Relaxed crystal structures

Ti3Fe8Al (P3m1), relaxed in r2SCAN:
{"group": "P3m1", "cell": {"a": 4.814, "c": 7.82}, "sites": [["Ti", "1a", 0, 0, 0], ["Ti", "1a", 0, 0, 0.3831], ["Ti", "1b", "1/3", "2/3", 0.5104], ["Fe", "1c", "2/3", "1/3", 0.442], ["Fe", "1c", "2/3", "1/3", 0.9419], ["Fe", "3d", 0.4971, 0.5029, 0.1926], ["Fe", "3d", 0.8349, 0.1651, 0.6936], ["Al", "1b", "1/3", "2/3", 0.8811]]}

TiFe6Si3 (R3m), relaxed in r2SCAN:
{"group": "R3m", "cell": {"a": 3.934, "c": 24.226}, "sites": [["Si", "3a", 0, 0, 0], ["Fe", "3a", 0, 0, 0.104], ["Si", "3a", 0, 0, 0.2033], ["Fe", "3a", 0, 0, 0.3013], ["Ti", "3a", 0, 0, 0.402], ["Fe", "3a", 0, 0, 0.5021], ["Fe", "3a", 0, 0, 0.6008], ["Fe", "3a", 0, 0, 0.7008], ["Si", "3a", 0, 0, 0.8007], ["Fe", "3a", 0, 0, 0.8991]]}

TiTaFe3Al (P63mc), relaxed in r2SCAN:
{"group": "P6_3mc", "cell": {"a": 4.837, "c": 7.996}, "sites": [["Ti", "2b", "1/3", "2/3", 0.0625], ["Ta", "2b", "1/3", "2/3", 0.4321], ["Fe", "6c", 0.828, 0.172, 0.2484], ["Al", "2a", 0, 0, -0.0009]]}

TiTaFe3Si (P63mc), relaxed in r2SCAN:
{"group": "P6_3mc", "cell": {"a": 4.783, "c": 7.838}, "sites": [["Ti", "2b", "1/3", "2/3", 0.0635], ["Ta", "2b", "1/3", "2/3", 0.4359], ["Fe", "6c", 0.8294, 0.1706, 0.2499], ["Si", "2a", 0, 0, 0.0005]]}

ScTiFe3Al (P63mc), relaxed in r2SCAN:
{"group": "P6_3mc", "cell": {"a": 4.96, "c": 8.102}, "sites": [["Ti", "2b", "1/3", "2/3", 0.0635], ["Sc", "2b", "1/3", "2/3", 0.4346], ["Fe", "6c", 0.8279, 0.1721, 0.2493], ["Al", "2a", 0, 0, 0]]}

ScTiFe3Ge (P63mc), relaxed in r2SCAN:
{"group": "P6_3mc", "cell": {"a": 4.927, "c": 8.087}, "sites": [["Ti", "2b", "1/3", "2/3", 0.0635], ["Sc", "2b", "1/3", "2/3", 0.4352], ["Fe", "6c", 0.828, 0.172, 0.2487], ["Ge", "2a", 0, 0, -0.001]]}
